Relaxed structures from a DFT study of Cl on O's site in amorphous In-Ga oxide (In:Ga = 3:1)

They can include metastable forms and reference structures, such as a clean host or a free molecule. Learned potentials proposed many of the starting structures, and made any amorphous part.

A periodic cell (ClGa18In54O107, charge +1), relaxed in r2SCAN:
180
Lattice="13.2593 0 0 0 13.2593 0 0 0 13.2593" pbc="T T T"
O 1.716 7.691 0.047
In 4.929 10.518 0.116
O 9.774 12.428 0.085
O 7.146 8.958 0.32
In 4.617 1.196 0.366
Ga 5.436 4.527 0.436
In 8.558 10.611 0.448
In 3.628 7.107 0.527
O 0.347 0.063 0.623
O 1.623 2.418 0.589
O 11.509 6.83 0.68
O 10.557 9.754 0.692
O 0.318 4.908 0.841
In 11.719 11.833 0.759
O 7.268 3.986 0.889
O 8.835 6.527 0.911
Ga 1.996 4.181 0.959
Ga 1.623 11.942 1.036
O 5.46 6.276 1.051
O 3.245 13.154 1.229
O 10.273 4.328 1.257
O 0.158 10.698 1.273
O 4.76 3.061 1.435
O 11.788 1.981 1.464
O 6.141 0.457 1.647
In 7.09 7.395 1.695
O 8.774 1.177 1.906
Ga 8.588 4.917 1.935
In 10.572 8.171 2.027
In 0.415 1.587 2.218
In 6.999 2.306 2.246
In 12.024 5.3 2.25
O 4.737 10.53 2.175
O 7.93 11.348 2.303
O 2.537 4.709 2.641
O 3.155 7.58 2.55
In 10.306 2.525 2.807
O 11.203 12.373 2.797
Ga 2.938 0.155 3.029
O 1.715 12.012 2.995
O 8.52 8.499 3.072
In 5.899 12.129 3.059
In 9.107 12.84 3.23
O 2.307 1.847 3.268
O 8.538 3.559 3.277
O 7.609 5.955 3.26
Ga 1.944 6.377 3.292
O 0.144 6.56 3.294
In 0.137 10.52 3.349
O 10.595 6.504 3.399
In 3.938 3.298 3.511
O 11.762 9.152 3.522
In 3.56 9.408 3.488
O 11.778 3.787 3.664
Ga 8.016 10.107 3.697
O 6.004 2.592 3.993
O 12.939 1.297 4.215
O 1.591 9.304 4.244
O 4.326 13.093 4.171
O 5.06 4.918 4.292
O 10.174 1.016 4.391
O 7.201 0.017 4.499
O 6.483 10.585 4.497
Ga 11.761 13.173 4.452
In 8.858 6.952 4.679
Cl 5.422 7.82 4.738
O 9.228 11.134 4.696
In 7.075 4.364 4.771
In 12.143 7.212 4.862
Ga 12.572 2.974 5.065
O 2.385 6.274 5.1
O 12.517 11.565 5.077
In 10.906 9.966 5.263
O 4.001 10.283 5.312
Ga 4.18 6.003 5.379
O 1.049 3.385 5.496
In 5.716 1.262 5.572
O 3.893 2.488 5.563
O 10.291 7.93 5.738
In 3.329 12.101 5.83
O 1.841 0.266 5.987
In 7.435 11.787 6.047
Ga 2.191 2.046 6.051
O 8.324 3.347 6.098
O 12.617 5.602 6.141
O 7.479 6.15 6.114
O 12.861 8.824 6.147
Ga 1.454 9.183 6.087
In 9.578 1.717 6.262
O 11.419 2.918 6.502
In 1.355 5.12 6.597
O 11.511 0.217 6.675
O 5.197 12.738 6.754
In 5.151 9.428 6.852
O 1.719 10.939 6.86
In 0.235 12.491 6.927
O 3.975 5.32 7.06
O 2.89 8.482 7.07
O 8.575 13.212 7.082
O 7.131 10.102 7.197
O 10.232 10.23 7.197
O 6.128 2.404 7.319
In 11.37 4.844 7.607
O 2.389 2.767 7.78
In 4.42 3.413 7.823
Ga 7.029 6.705 7.84
In 10.472 12.144 7.958
O 5.449 7.726 8.093
In 11.936 9.18 8.139
In 7.878 3.561 8.166
O 9.561 2.002 8.418
O 9.471 4.911 8.363
In 3.425 6.913 8.435
O 12.505 11.286 8.382
In 11.752 1.682 8.498
O 1.591 5.871 8.45
O 4.391 10.581 8.484
Ga 4.768 12.41 8.531
O 0.361 0.622 8.62
O 0.594 8.729 8.684
In 8.614 9.639 8.672
In 2.296 9.985 8.721
O 6.593 5.157 8.83
O 8.329 7.56 8.842
O 12.427 3.575 8.934
O 11.67 6.543 8.97
O 3.146 12.964 9.136
In 8.117 0.627 9.155
O 8.861 11.693 9.275
In 2.145 1.522 9.462
O 6.043 13.22 9.605
In 0.316 6.992 9.7
O 10.564 9.246 9.663
O 11.151 0 9.76
In 9.748 6.329 9.845
O 4.202 2.754 9.854
O 7.189 2.464 9.95
O 4.08 5.726 10.036
O 3.019 8.431 10.047
O 6.947 9.688 10.207
In 13.096 12.251 10.202
Ga 5.863 5.612 10.488
In 4.999 8.903 10.489
O 1.55 10.839 10.497
Ga 5.509 1.637 10.672
In 12.979 3.936 10.842
In 6.817 11.627 10.941
O 1.61 2.875 11.007
In 2.986 4.391 11.064
O 6.234 7.259 11.129
O 1.279 0.21 11.215
O 0.983 5.596 11.164
In 9.998 12.124 11.168
In 3.04 12.249 11.246
O 8.205 13.21 11.182
O 4.771 11.002 11.252
O 8.808 5.193 11.492
O 13.034 8.256 11.497
In 7.909 8.338 11.643
O 4.091 0.754 11.678
O 9.867 7.498 11.687
In 11.139 9.25 11.717
O 9.074 10.198 11.712
O 12.456 2.117 11.799
O 11.904 11.332 11.788
In 7.75 3.43 11.866
O 5.79 4.374 11.851
In 1.882 9.234 11.94
O 11.494 4.875 12.04
O 6.377 1.743 12.424
Ga 0.786 1.455 12.478
O 9.221 2.158 12.503
O 4.173 8.729 12.586
Ga 10.062 5.936 12.816
In 0.032 6.578 12.849
In 11.012 2.931 13.024
O 2.619 11.003 13.029
O 3.32 4.945 13.107
O 6.76 11.719 13.052
In 8.027 0.507 13.227

A periodic cell (ClGa18In54O107, charge +1), relaxed in HSE06:
180
Lattice="13.2593 0 0 0 13.2593 0 0 0 13.2593" pbc="T T T"
In 4.823 10.606 0.14
O 9.758 12.408 0.063
O 7.267 8.887 0.314
In 4.64 1.191 0.376
Ga 5.463 4.518 0.443
In 8.543 10.598 0.428
In 3.645 7.124 0.539
O 0.347 0.08 0.592
O 1.585 2.454 0.569
O 11.515 6.84 0.683
O 10.55 9.757 0.693
In 11.688 11.773 0.738
O 7.271 3.942 0.914
O 0.358 4.984 0.895
O 8.844 6.429 0.875
Ga 2.01 4.195 0.965
Ga 1.594 11.965 1.016
O 5.468 6.266 1.056
O 3.272 13.127 1.213
O 10.307 4.269 1.338
O 0.147 10.706 1.269
O 4.74 3.062 1.414
O 11.796 1.961 1.493
O 6.149 0.448 1.654
In 7.141 7.341 1.661
O 8.789 1.166 1.902
Ga 8.609 4.864 1.934
In 10.62 8.195 2.033
In 0.431 1.574 2.199
O 4.705 10.547 2.196
In 7.022 2.275 2.262
In 12.031 5.311 2.268
O 7.934 11.346 2.286
O 3.128 7.59 2.546
O 2.562 4.709 2.647
In 10.332 2.527 2.837
O 11.182 12.361 2.753
Ga 2.938 0.154 3.007
O 1.627 12.102 2.958
O 8.536 8.488 3.055
In 5.896 12.127 3.071
O 2.318 1.85 3.205
O 7.649 5.934 3.246
In 9.099 12.834 3.215
O 8.544 3.525 3.297
Ga 1.951 6.361 3.302
O 0.152 6.554 3.347
In 0.151 10.54 3.341
O 10.621 6.536 3.396
In 3.954 3.294 3.498
O 11.787 9.18 3.524
In 3.603 9.379 3.521
O 11.802 3.794 3.682
Ga 8.017 10.097 3.663
O 6.009 2.578 3.982
O 12.944 1.299 4.197
O 1.621 9.373 4.242
O 4.299 13.053 4.157
O 5.087 4.895 4.317
O 10.184 0.984 4.394
Ga 11.776 13.169 4.359
O 7.185 0.01 4.501
O 6.498 10.577 4.481
In 8.869 6.958 4.653
Cl 5.412 7.804 4.739
O 9.223 11.126 4.668
In 7.099 4.347 4.766
In 12.136 7.225 4.884
Ga 12.578 2.958 5.074
O 2.411 6.252 5.104
O 12.498 11.598 5.066
In 10.9 9.983 5.246
O 4.012 10.276 5.34
Ga 4.201 5.968 5.403
O 3.881 2.471 5.504
In 5.704 1.286 5.583
O 1.031 3.381 5.576
O 10.284 7.962 5.7
In 3.328 12.1 5.837
O 1.847 0.273 6.001
In 7.457 11.785 6.02
Ga 2.213 2.053 6.076
O 8.29 3.277 6.1
O 7.508 6.139 6.084
Ga 1.46 9.222 6.077
O 12.592 5.646 6.195
O 12.874 8.842 6.15
In 9.595 1.694 6.271
O 11.402 2.923 6.489
In 1.326 5.169 6.585
O 11.504 0.25 6.748
O 5.164 12.783 6.748
In 5.168 9.448 6.874
O 1.703 10.96 6.867
In 0.226 12.526 6.922
O 3.983 5.316 7.087
O 2.848 8.492 7.095
O 8.566 13.203 7.083
O 7.136 10.136 7.202
O 10.247 10.259 7.179
O 6.09 2.427 7.326
In 11.36 4.797 7.626
O 2.455 2.735 7.799
Ga 7.029 6.69 7.808
In 4.433 3.447 7.904
O 5.445 7.703 8.012
In 10.466 12.158 7.963
In 11.966 9.266 8.12
In 7.869 3.538 8.158
O 9.441 4.907 8.313
O 9.546 1.978 8.426
O 1.592 5.906 8.436
In 3.434 6.926 8.439
O 4.359 10.628 8.441
O 12.507 11.323 8.381
In 11.734 1.652 8.523
Ga 4.755 12.443 8.521
O 0.357 0.621 8.632
O 0.569 8.743 8.742
In 8.615 9.644 8.663
In 2.299 9.977 8.714
O 6.593 5.154 8.822
O 8.317 7.569 8.809
O 12.4 3.527 8.951
O 11.667 6.389 9.073
In 8.11 0.607 9.162
O 3.159 13.014 9.162
O 8.884 11.684 9.27
In 2.114 1.535 9.465
O 10.573 9.202 9.614
O 6.042 13.216 9.605
In 0.284 6.981 9.692
In 9.707 6.312 9.807
O 11.149 13.248 9.791
O 7.194 2.449 9.948
O 4.218 2.791 9.914
O 4.069 5.721 10.038
O 3.046 8.458 10.064
O 6.926 9.704 10.224
In 13.088 12.264 10.207
Ga 5.855 5.607 10.48
O 1.545 10.856 10.475
In 4.992 8.906 10.598
Ga 5.51 1.639 10.688
In 12.932 3.947 10.845
O 1.583 2.901 10.979
In 6.763 11.632 10.961
In 2.942 4.42 11.073
O 6.249 7.258 11.096
O 1.269 0.225 11.21
O 0.937 5.599 11.163
In 9.985 12.103 11.162
In 3.023 12.275 11.225
O 8.186 13.175 11.184
O 4.728 11.014 11.255
O 8.838 5.166 11.448
O 13.021 8.261 11.511
In 7.914 8.342 11.624
O 4.119 0.735 11.703
O 9.858 7.488 11.651
In 11.126 9.235 11.671
O 9.099 10.178 11.697
O 12.443 2.136 11.812
In 7.766 3.426 11.847
O 11.893 11.308 11.771
O 5.845 4.4 11.866
In 1.825 9.258 11.907
O 11.494 4.839 12.115
O 6.398 1.739 12.427
Ga 0.768 1.469 12.47
O 9.229 2.166 12.502
O 4.248 8.752 12.656
Ga 10.071 5.944 12.776
In 0.049 6.599 12.866
O 2.581 11.01 13.007
In 11.014 2.912 13.067
O 3.31 4.967 13.097
O 6.717 11.665 13.057
In 8.058 0.523 13.213
O 1.755 7.704 13.239

A periodic cell (Ga18In54O108), relaxed in r2SCAN:
180
Lattice="13.2593 0 0 0 13.2593 0 0 0 13.2593" pbc="T T T"
O 1.692 7.603 0.05
In 4.886 10.405 0.138
O 9.749 12.349 0.09
O 7.131 8.874 0.31
In 4.589 1.111 0.386
Ga 5.411 4.437 0.434
In 3.61 7.024 0.522
In 8.533 10.532 0.456
O 0.292 13.237 0.543
O 1.607 2.304 0.584
O 11.478 6.748 0.683
O 10.541 9.683 0.695
O 0.283 4.805 0.837
In 11.696 11.731 0.762
O 7.243 3.895 0.887
O 8.798 6.42 0.895
Ga 1.962 4.07 0.965
O 5.451 6.193 1.021
Ga 1.585 11.898 1.02
O 10.246 4.233 1.284
O 0.157 10.617 1.277
O 3.244 13.043 1.267
O 11.785 1.919 1.505
O 4.743 2.984 1.452
O 6.107 0.372 1.673
In 7.074 7.316 1.685
O 8.737 1.111 1.92
Ga 8.554 4.831 1.939
In 10.587 8.111 2.038
In 0.413 1.416 2.223
O 4.737 10.358 2.211
In 6.952 2.231 2.268
In 11.996 5.215 2.256
O 7.893 11.268 2.309
O 3.176 7.458 2.543
O 2.498 4.631 2.632
In 10.274 2.458 2.827
O 11.149 12.314 2.78
O 8.518 8.431 3.05
O 1.452 12.225 2.96
Ga 2.906 0.126 3.055
In 5.83 12.01 3.064
In 9.05 12.769 3.245
O 2.301 1.828 3.265
O 8.491 3.492 3.29
O 7.579 5.901 3.26
Ga 1.925 6.303 3.282
O 0.118 6.498 3.267
O 10.574 6.449 3.399
In 0.194 10.449 3.355
O 11.783 9.1 3.517
In 3.912 3.303 3.562
O 11.702 3.751 3.712
In 3.819 9.087 3.696
Ga 7.99 10.023 3.698
O 5.963 2.554 4.015
O 12.898 1.244 4.221
O 1.682 9.285 4.224
O 4.284 13.019 4.184
O 5.025 4.932 4.341
O 10.136 0.937 4.401
Ga 11.737 13.103 4.414
O 6.444 10.444 4.499
O 7.137 13.174 4.498
In 8.825 6.905 4.676
O 9.192 11.059 4.697
In 7.017 4.335 4.789
In 12.132 7.146 4.858
Ga 12.546 2.919 5.07
O 2.359 6.237 5.072
O 4.945 7.825 5.066
O 12.491 11.51 5.069
In 10.895 9.913 5.244
Ga 4.227 6.183 5.362
O 3.997 10.297 5.357
O 1.02 3.332 5.505
In 5.688 1.205 5.586
O 3.866 2.423 5.581
O 10.277 7.876 5.723
In 3.304 12.07 5.883
O 1.805 0.221 5.992
Ga 1.453 9.139 6.047
Ga 2.159 2 6.065
O 8.289 3.289 6.094
O 12.61 5.55 6.147
O 7.408 6.149 6.101
O 12.858 8.771 6.128
In 7.361 11.693 6.058
In 9.548 1.651 6.269
O 11.392 2.85 6.509
In 1.384 5.099 6.556
O 11.472 0.16 6.701
In 5.147 9.213 6.722
O 5.203 12.679 6.777
O 1.68 10.885 6.868
In 0.198 12.431 6.92
O 3.909 5.294 7.008
O 2.806 8.409 7.099
O 8.52 13.136 7.072
O 7.108 9.98 7.179
O 10.214 10.165 7.182
O 6.086 2.368 7.325
In 11.361 4.771 7.604
O 2.365 2.705 7.793
In 4.381 3.405 7.813
Ga 6.983 6.641 7.852
In 10.44 12.076 7.959
In 11.913 9.122 8.12
In 7.846 3.48 8.168
O 5.41 7.654 8.183
O 9.443 4.835 8.337
O 9.521 1.918 8.423
In 3.375 6.825 8.437
O 12.472 11.222 8.378
In 11.724 1.6 8.504
O 1.537 5.786 8.455
O 4.404 10.433 8.465
Ga 4.766 12.26 8.539
O 0.343 0.548 8.617
O 0.536 8.671 8.734
In 8.59 9.564 8.656
In 2.275 9.891 8.704
O 6.565 5.079 8.828
O 8.297 7.482 8.85
O 12.373 3.492 8.952
O 11.637 6.444 8.988
O 3.142 12.855 9.121
In 8.078 0.536 9.154
O 8.842 11.622 9.273
In 2.145 1.43 9.451
O 10.533 9.168 9.646
O 6.015 13.122 9.616
In 0.281 6.914 9.71
O 4.172 2.66 9.848
In 9.71 6.238 9.836
O 11.132 13.184 9.775
O 7.159 2.375 9.957
O 4.049 5.601 10.009
O 2.985 8.335 10.049
O 6.947 9.627 10.2
In 13.08 12.164 10.199
In 4.987 8.845 10.38
Ga 5.828 5.54 10.488
O 1.537 10.749 10.493
Ga 5.477 1.551 10.673
In 12.944 3.86 10.848
O 1.574 2.784 11.001
In 6.787 11.549 10.969
In 2.953 4.296 11.07
O 6.193 7.194 11.111
O 1.269 0.132 11.188
O 0.952 5.511 11.174
In 9.976 12.048 11.174
In 3.023 12.159 11.239
O 8.18 13.129 11.192
O 4.75 10.908 11.252
O 8.776 5.108 11.479
O 12.997 8.163 11.512
In 7.875 8.263 11.628
O 4.063 0.668 11.693
O 9.833 7.417 11.679
In 11.112 9.165 11.699
O 9.056 10.12 11.721
O 12.421 2.041 11.799
O 5.769 4.296 11.847
O 11.88 11.242 11.783
In 7.724 3.344 11.871
In 1.895 9.142 11.938
O 11.456 4.787 12.056
Ga 0.761 1.379 12.449
O 6.349 1.657 12.431
O 9.202 2.08 12.515
O 4.136 8.64 12.561
Ga 10.03 5.86 12.807
In 0.009 6.494 12.863
O 2.599 10.937 13.034
In 10.997 2.842 13.054
O 3.288 4.846 13.11
O 6.724 11.632 13.072
In 8.003 0.431 13.241

A periodic cell (ClGa18In54O107, charge -1), relaxed in r2SCAN:
180
Lattice="13.2593 0 0 0 13.2593 0 0 0 13.2593" pbc="T T T"
O 7.05 9.062 0.007
O 1.666 7.684 0.118
In 5.12 10.346 0.081
In 8.569 10.597 0.344
In 4.644 1.17 0.355
O 0.182 0.049 0.488
Ga 5.459 4.519 0.496
In 3.574 7.056 0.54
O 1.527 2.347 0.635
In 11.669 11.756 0.75
O 0.248 4.865 0.818
O 11.493 6.874 0.762
O 10.496 9.755 0.756
Ga 1.516 12.005 0.936
O 7.267 4.038 0.965
Ga 1.919 4.109 0.994
O 5.455 6.292 1.01
O 8.786 6.717 1.114
O 3.172 13.181 1.146
O 10.203 4.503 1.182
O 0.152 10.679 1.264
O 11.798 2.104 1.462
O 4.793 3.03 1.46
O 6.109 0.448 1.657
In 6.929 7.614 1.692
O 8.773 1.121 1.844
Ga 8.537 5.022 2.064
O 4.755 10.485 2.115
In 10.572 8.217 2.163
In 0.353 1.373 2.276
In 7.028 2.268 2.277
In 12.015 5.308 2.279
O 8.014 11.117 2.307
O 2.577 4.64 2.633
O 3.223 7.494 2.612
In 10.304 2.494 2.817
O 11.191 12.354 2.796
Ga 2.933 0.174 2.949
O 1.356 12.435 2.858
In 5.925 12.065 3.018
O 8.554 3.524 3.247
In 9.061 12.758 3.179
O 2.351 1.857 3.33
Ga 2.007 6.269 3.338
O 0.223 6.519 3.256
Ga 7.574 9.532 3.329
In 0.155 10.629 3.352
In 4.013 3.235 3.55
O 7.777 5.984 3.541
O 10.697 6.564 3.524
In 3.717 9.313 3.502
O 11.891 9.158 3.56
O 11.689 3.841 3.697
O 9.166 8.83 4.033
O 4.252 12.897 4.042
O 6.09 2.562 4.071
O 12.799 1.298 4.237
O 1.729 9.518 4.17
O 5.081 4.888 4.328
O 7.157 13.206 4.326
O 10.075 1.07 4.357
O 6.575 10.531 4.458
Ga 11.596 13.155 4.57
In 7.111 4.379 4.855
In 12.313 7.061 4.916
Cl 5.445 7.74 4.929
In 9.054 6.892 5.012
In 10.718 10.1 4.969
O 9.514 11.757 5.009
Ga 12.56 3.036 5.068
O 12.535 11.584 5.082
O 2.383 6.172 5.156
O 1.095 3.331 5.345
O 4.094 10.229 5.323
Ga 4.176 5.954 5.423
O 3.978 2.384 5.612
In 5.979 1.223 5.707
In 3.349 12.058 5.76
O 1.854 0.228 5.902
Ga 2.215 1.991 5.869
In 7.604 11.735 5.911
Ga 1.545 9.175 5.994
O 8.526 3.57 6.131
O 12.793 5.357 6.112
O 13.043 8.634 6.069
In 9.508 1.736 6.229
O 7.524 6.258 6.365
O 10.655 7.052 6.362
O 11.393 2.897 6.489
O 11.396 0.14 6.677
In 1.45 4.872 6.74
O 1.777 10.917 6.797
O 5.038 12.823 6.766
O 7.808 0.412 6.852
In 5.173 9.446 6.92
In 0.289 12.508 6.864
O 10.313 9.941 6.981
O 4.004 5.324 7.123
O 2.903 8.466 7.083
O 7.172 10.108 7.146
O 6.205 2.77 7.169
In 11.278 4.981 7.467
O 2.299 2.846 7.653
In 4.37 3.362 7.751
In 11.748 8.58 7.868
In 10.78 11.808 7.958
Ga 7.069 6.784 8.065
In 7.894 3.633 8.192
O 5.455 7.801 8.266
O 12.747 11.261 8.336
In 11.717 1.7 8.415
O 9.545 1.918 8.362
O 0.355 0.713 8.513
O 1.615 5.831 8.527
In 3.419 6.91 8.461
O 4.34 10.572 8.537
Ga 4.672 12.414 8.519
O 9.549 4.824 8.573
In 8.628 9.691 8.63
O 0.428 8.717 8.671
In 2.136 9.946 8.69
O 12.357 3.643 8.86
O 8.921 11.817 8.872
In 8.046 0.594 8.998
O 6.682 5.225 9.013
O 11.693 6.613 9.017
O 8.394 7.605 9.13
O 3.075 12.981 9.164
In 2.101 1.572 9.402
O 10.646 9.475 9.482
O 5.974 13.223 9.58
O 11.249 13.194 9.718
O 4.153 2.684 9.758
In 0.391 7.03 9.757
O 7.165 2.461 9.922
O 2.934 8.421 10.034
O 4.053 5.723 10.085
In 9.858 6.167 10.065
O 6.93 9.804 10.093
In 13.15 12.233 10.181
In 4.949 8.96 10.387
O 1.564 10.834 10.499
Ga 5.494 1.644 10.632
Ga 5.817 5.651 10.59
In 12.911 3.983 10.763
In 6.751 11.683 10.934
O 1.555 2.913 10.954
O 8.232 13.18 11.036
In 2.89 4.443 11.087
O 6.151 7.342 11.119
In 10.045 12.163 11.091
O 1.258 0.264 11.186
O 0.94 5.606 11.215
O 4.763 10.984 11.305
In 3.022 12.266 11.271
In 7.925 8.356 11.413
O 13.046 8.269 11.53
In 11.17 9.279 11.54
O 9.133 10.243 11.571
O 4.113 0.757 11.67
O 8.701 5.288 11.69
O 9.897 7.55 11.73
O 12.393 2.208 11.778
O 11.925 11.302 11.767
In 7.72 3.448 11.871
O 5.748 4.36 11.899
O 11.398 5.005 11.922
In 1.885 9.245 12.004
O 6.405 1.734 12.395
Ga 0.683 1.471 12.465
O 9.235 2.199 12.452
O 4.067 8.699 12.576
In 13.24 6.595 12.891
In 10.989 3.046 13.031
Ga 9.996 6.026 12.999
O 2.536 11.036 13.002
O 6.818 11.816 13.033
In 8.072 0.517 13.142
O 3.239 4.906 13.139
O 9.783 12.43 13.255

A periodic cell (ClGa18In54O107, charge -1), relaxed in HSE06:
180
Lattice="13.2593 0 0 0 13.2593 0 0 0 13.2593" pbc="T T T"
O 1.671 7.671 0.061
In 5.173 10.311 0.088
In 8.578 10.608 0.344
In 4.654 1.16 0.358
O 0.152 0.05 0.478
Ga 5.476 4.521 0.501
O 1.481 2.363 0.64
In 3.564 7.06 0.554
O 11.49 6.893 0.768
O 10.465 9.791 0.841
In 11.647 11.731 0.762
O 0.275 4.915 0.864
Ga 1.487 12.017 0.922
O 7.264 4.017 0.98
Ga 1.922 4.111 1.006
O 5.445 6.295 1.016
O 8.755 6.671 1.064
O 3.142 13.2 1.124
O 10.221 4.506 1.203
O 0.132 10.696 1.289
O 4.786 3.031 1.444
O 11.785 2.111 1.483
O 6.067 0.449 1.69
In 6.949 7.602 1.668
O 8.753 1.105 1.84
Ga 8.547 5.006 2.045
O 4.767 10.467 2.107
In 10.623 8.243 2.182
In 0.34 1.365 2.269
In 7.023 2.25 2.278
In 12.015 5.322 2.291
O 7.996 11.131 2.3
O 2.601 4.639 2.636
O 3.191 7.509 2.615
In 10.306 2.495 2.835
O 11.164 12.374 2.794
O 1.32 12.478 2.835
Ga 2.916 0.183 2.926
In 5.91 12.06 3.028
O 8.553 3.506 3.234
In 9.045 12.761 3.177
O 2.363 1.867 3.32
O 0.232 6.496 3.303
Ga 7.575 9.536 3.308
Ga 2.017 6.251 3.355
In 0.164 10.655 3.364
In 4.028 3.23 3.547
O 7.828 5.97 3.539
O 10.719 6.599 3.525
In 3.729 9.317 3.505
O 11.907 9.193 3.58
O 11.68 3.855 3.708
O 9.167 8.845 4.022
O 4.2 12.831 4.011
O 6.098 2.553 4.073
O 12.778 1.308 4.22
O 1.751 9.573 4.172
O 5.108 4.874 4.337
O 7.129 13.2 4.34
O 10.062 1.073 4.368
O 6.577 10.525 4.445
Ga 11.587 13.162 4.557
In 7.139 4.382 4.811
In 12.318 7.051 4.938
Cl 5.429 7.737 4.924
In 9.061 6.926 5.003
In 10.707 10.122 4.953
O 9.496 11.76 4.991
Ga 12.544 3.027 5.069
O 12.538 11.608 5.077
O 2.414 6.12 5.167
O 4.096 10.218 5.338
O 1.07 3.315 5.386
Ga 4.207 5.927 5.443
O 3.98 2.399 5.601
In 5.99 1.238 5.731
In 3.344 12.051 5.756
O 1.862 0.232 5.913
Ga 2.227 1.995 5.879
In 7.599 11.733 5.89
Ga 1.558 9.194 5.987
O 8.444 3.51 6.14
O 13.079 8.609 6.068
In 9.498 1.726 6.239
O 12.779 5.363 6.156
O 7.54 6.28 6.342
O 10.66 7.097 6.345
O 11.376 2.893 6.491
O 11.399 0.135 6.688
In 1.442 4.877 6.733
O 1.78 10.924 6.807
O 5.007 12.844 6.762
O 7.816 0.386 6.858
In 5.175 9.458 6.927
In 0.295 12.523 6.868
O 10.341 9.967 6.96
O 4.055 5.327 7.15
O 2.886 8.47 7.099
O 7.168 10.133 7.145
O 6.172 2.684 7.264
In 11.284 4.94 7.499
O 2.315 2.849 7.661
In 4.363 3.363 7.781
In 11.739 8.556 7.825
Ga 7.062 6.785 8.039
In 10.806 11.801 7.961
In 7.869 3.617 8.201
O 5.455 7.81 8.247
O 12.768 11.289 8.347
In 11.709 1.675 8.419
O 9.542 1.899 8.36
O 0.358 0.733 8.505
O 9.518 4.833 8.53
O 1.619 5.852 8.502
In 3.426 6.913 8.462
O 4.345 10.583 8.537
Ga 4.666 12.427 8.514
In 8.621 9.709 8.613
O 0.395 8.712 8.687
In 2.117 9.925 8.686
O 12.307 3.613 8.897
O 8.961 11.812 8.879
In 8.052 0.579 8.994
O 6.69 5.24 9.012
O 11.666 6.59 9.012
O 8.376 7.628 9.097
O 3.09 13.003 9.193
In 2.097 1.575 9.404
O 10.633 9.444 9.43
O 5.983 13.217 9.575
In 0.359 7.011 9.736
O 11.267 13.183 9.735
O 4.159 2.682 9.781
O 7.183 2.454 9.938
In 9.798 6.192 10.01
O 2.964 8.433 10.03
O 4.046 5.716 10.089
O 6.947 9.838 10.104
In 13.159 12.223 10.196
In 4.964 8.985 10.373
O 1.579 10.826 10.485
Ga 5.501 1.64 10.635
Ga 5.811 5.668 10.585
In 12.896 3.966 10.779
O 1.551 2.924 10.934
In 6.728 11.709 10.947
O 8.244 13.165 11.025
In 2.854 4.471 11.093
O 6.167 7.368 11.085
In 10.05 12.143 11.081
O 1.256 0.263 11.189
O 0.915 5.598 11.189
O 4.766 10.972 11.333
In 3.023 12.264 11.277
In 7.932 8.385 11.408
In 11.187 9.255 11.448
O 13.031 8.238 11.512
O 9.178 10.218 11.585
O 4.153 0.722 11.684
O 8.762 5.248 11.652
O 9.89 7.542 11.695
O 11.92 11.266 11.747
O 12.388 2.213 11.8
In 7.73 3.445 11.863
O 5.794 4.396 11.909
O 11.452 4.992 11.998
In 1.914 9.242 11.99
O 6.422 1.73 12.402
Ga 0.665 1.457 12.473
O 9.244 2.218 12.468
O 4.074 8.7 12.602
In 13.229 6.585 12.881
Ga 10.011 6.026 12.979
O 2.482 11.047 12.981
O 6.84 11.818 13.03
In 8.109 0.529 13.118
In 10.994 3.052 13.056
O 3.218 4.912 13.131
O 9.797 12.428 13.232
O 7.069 9.068 13.257
